Relaxed structures from a DFT study of cleavage through a sheet of In on Si sites in the (111) plane of Si (Fd-3m); 1.95 In per nm² or 1 per 4 primitive cells of the plane, neutral cell, cut between atomic planes 2.36 Å apart

They can include metastable forms, forms that only their symmetry keeps from distorting, and reference structures, such as a clean host or a free molecule. Many lattices were held, and may come from another functional. Learned potentials proposed many of the starting structures, and made any amorphous part.

A slab (1 In and 47 Si atoms), relaxed in r2SCAN with the first 16 atoms held:
48
Lattice="7.6933 0 0 3.8467 6.6626 0 0 0 29" pbc="T T F"
Si 0 0 12.532
Si 3.847 0 12.532
Si 1.923 3.331 12.532
Si 5.77 3.331 12.532
Si 1.923 1.11 13.317
Si 5.77 1.11 13.317
Si 3.847 4.442 13.317
Si 7.693 4.442 13.317
Si 1.923 1.11 15.672
Si 5.77 1.11 15.672
Si 3.847 4.442 15.672
Si 7.693 4.442 15.672
Si 3.847 2.221 16.458
Si 7.693 2.221 16.458
Si 5.77 5.552 16.458
Si 9.617 5.552 16.458
Si 1.924 0.053 5.839
Si 5.77 0.052 5.837
Si 3.848 1.159 6.398
Si 7.693 1.159 6.4
Si 3.847 3.352 7.144
Si 7.694 3.352 7.143
Si 5.77 4.742 7.153
Si 9.617 4.742 7.152
Si 3.848 2.317 9.358
Si 7.694 2.316 9.356
Si 5.77 5.504 9.388
Si 9.616 5.502 9.388
Si 3.847 0.02 10.087
Si 7.693 0.019 10.086
Si 1.924 3.333 10.243
Si 5.772 3.334 10.243
Si 3.784 2.185 18.804
Si 7.681 2.243 18.784
Si 5.782 5.53 18.784
Si 9.692 5.596 18.904
Si 5.712 3.298 19.531
Si 9.582 3.348 19.597
Si 7.69 6.625 19.595
Si 0.135 0.078 19.68
Si 1.04 0.601 21.887
Si 9.217 2.949 21.904
Si 5.485 3.167 21.855
Si 7.162 6.51 21.902
Si 7.392 4.269 22.59
Si 4.773 1.298 23.099
Si 3.51 3.486 23.098
In 10.717 6.188 23.441

A slab (1 In and 47 Si atoms), relaxed in r2SCAN with the first 16 atoms held:
48
Lattice="7.6933 0 0 3.8467 6.6626 0 0 0 29" pbc="T T F"
Si -0.001 0 12.532
Si 3.846 0 12.532
Si 1.923 3.331 12.532
Si 5.769 3.331 12.532
Si 1.923 1.11 13.317
Si 5.769 1.11 13.317
Si 3.846 4.442 13.317
Si 7.693 4.442 13.317
Si 1.923 1.11 15.672
Si 5.769 1.11 15.672
Si 3.846 4.442 15.672
Si 7.693 4.442 15.672
Si 3.846 2.221 16.458
Si 7.693 2.221 16.458
Si 5.769 5.552 16.458
Si 9.616 5.552 16.458
Si 3.846 1.136 5.848
Si 7.693 1.136 5.849
Si 1.923 0.013 6.343
Si 5.769 0.013 6.343
Si 5.769 4.496 7.116
Si 9.616 4.496 7.116
Si 3.846 3.107 7.168
Si 7.693 3.106 7.17
Si 5.77 5.482 9.333
Si 9.616 5.482 9.333
Si 3.846 2.282 9.403
Si 7.693 2.283 9.407
Si 3.846 6.651 10.077
Si 7.693 6.651 10.077
Si 1.924 3.318 10.25
Si 5.768 3.318 10.25
Si 5.768 5.56 18.761
Si 9.617 5.56 18.761
Si 3.846 2.215 18.87
Si 7.693 2.189 18.884
Si 5.774 3.368 19.581
Si 9.612 3.368 19.581
Si 3.846 6.576 19.628
Si 7.693 6.589 19.688
Si 5.663 4.088 21.817
Si 9.723 4.088 21.817
Si 3.846 5.604 21.823
Si 7.693 5.294 21.969
Si 3.846 0.897 22.149
In 7.693 1.182 23.111
Si 2.344 2.267 23.28
Si 5.348 2.267 23.28

A slab (1 In and 47 Si atoms), relaxed in r2SCAN with the first 16 atoms held:
48
Lattice="7.6933 0 0 3.8467 6.6626 0 0 0 29" pbc="T T F"
Si 0 0 12.532
Si 3.847 0 12.532
Si 1.923 3.331 12.532
Si 5.77 3.331 12.532
Si 1.923 1.11 13.317
Si 5.77 1.11 13.317
Si 3.847 4.442 13.317
Si 7.693 4.442 13.317
Si 1.923 1.11 15.672
Si 5.77 1.11 15.672
Si 3.847 4.442 15.672
Si 7.693 4.442 15.672
Si 3.847 2.221 16.458
Si 7.693 2.221 16.458
Si 5.77 5.552 16.458
Si 9.617 5.552 16.458
Si 7.693 1.147 5.848
Si 3.847 1.146 5.854
Si 1.923 0.022 6.335
Si 5.771 0.022 6.335
Si 5.77 4.508 7.119
Si 9.616 4.508 7.119
Si 3.847 3.119 7.168
Si 7.693 3.117 7.167
Si 5.77 5.482 9.337
Si 9.617 5.482 9.337
Si 3.847 2.285 9.402
Si 7.693 2.284 9.401
Si 3.847 6.654 10.076
Si 7.693 6.654 10.077
Si 1.923 3.318 10.25
Si 5.771 3.318 10.25
Si 3.847 2.225 18.818
Si 7.693 2.232 18.791
Si 5.77 5.563 18.824
Si 9.617 5.563 18.824
Si 3.847 0.001 19.599
Si 7.693 0.022 19.618
Si 5.78 3.332 19.619
Si 9.607 3.332 19.619
Si 7.693 0.445 21.94
Si 3.847 0.068 21.956
Si 1.829 3.055 22.006
Si 5.864 3.055 22.006
Si 7.693 4.407 22.156
In 3.847 4.59 22.402
Si 1.967 0.986 23.134
Si 5.727 0.986 23.134

A slab (1 In and 47 Si atoms, net moment 1 μB), relaxed in r2SCAN with the first 16 atoms held:
48
Lattice="7.6933 0 0 3.8467 6.6626 0 0 0 29" pbc="T T F"
Si 0 0 12.532
Si 3.847 0 12.532
Si 1.923 3.331 12.532
Si 5.77 3.331 12.532
Si 1.923 1.11 13.317
Si 5.77 1.11 13.317
Si 3.847 4.442 13.317
Si 7.693 4.442 13.317
Si 1.923 1.11 15.672
Si 5.77 1.11 15.672
Si 3.847 4.442 15.672
Si 7.693 4.442 15.672
Si 3.847 2.221 16.458
Si 7.693 2.221 16.458
Si 5.77 5.552 16.458
Si 9.617 5.552 16.458
Si 1.923 0.056 5.846
Si 5.771 0.053 5.84
Si 3.848 1.162 6.4
Si 7.692 1.163 6.403
Si 3.847 3.354 7.145
Si 7.694 3.355 7.144
Si 5.77 4.743 7.155
Si 9.618 4.743 7.153
Si 3.848 2.317 9.357
Si 7.694 2.316 9.355
Si 5.77 5.503 9.389
Si 9.616 5.502 9.388
Si 3.847 0.019 10.088
Si 7.692 0.018 10.088
Si 1.924 3.332 10.243
Si 5.772 3.333 10.243
Si 3.787 2.187 18.802
Si 7.683 2.248 18.784
Si 5.787 5.53 18.783
Si 9.697 5.598 18.902
Si 5.712 3.298 19.537
Si 9.587 3.351 19.599
Si 7.694 6.627 19.596
Si 0.142 0.082 19.678
Si 1.054 0.608 21.887
Si 9.234 2.956 21.904
Si 5.496 3.172 21.858
Si 7.178 6.519 21.902
Si 7.403 4.274 22.619
Si 4.78 1.306 23.106
Si 3.522 3.483 23.107
In 10.734 6.192 23.429

A periodic cell of the crystal with a sheet of the guest (InSi47), relaxed in r2SCAN with its height free:
{"group": "P3m1", "cell": {"a": 7.693, "c": 19.003}, "sites": [["In", "1a", 0, 0, 0.0593], ["Si", "1a", 0, 0, 0.4384], ["Si", "1a", 0, 0, 0.5629], ["Si", "1a", 0, 0, 0.9272], ["Si", "1b", "1/3", "2/3", 0.2775], ["Si", "1b", "1/3", "2/3", 0.3999], ["Si", "1b", "1/3", "2/3", 0.7709], ["Si", "1b", "1/3", "2/3", 0.8955], ["Si", "1c", "2/3", "1/3", 0.1057], ["Si", "1c", "2/3", "1/3", 0.2301], ["Si", "1c", "2/3", "1/3", 0.603], ["Si", "1c", "2/3", "1/3", 0.7258], ["Si", "3d", 0, 0.5, 0.9373], ["Si", "3d", 0.1667, 0.3334, 0.729], ["Si", "3d", 0.1667, 0.3335, 0.6046], ["Si", "3d", 0.169, 0.338, 0.2324], ["Si", "3d", 0.1763, 0.3525, 0.1096], ["Si", "3d", 0.3336, 0.1668, 0.3967], ["Si", "3d", 0.3337, 0.1669, 0.2723], ["Si", "3d", 0.3366, 0.1683, 0.8928], ["Si", "3d", 0.3371, 0.1686, 0.769], ["Si", "3d", 0.5, 0, 0.5629], ["Si", "3d", 0.5001, 0.0003, 0.0624], ["Si", "3d", 0.5004, 0.0009, 0.4391]]}
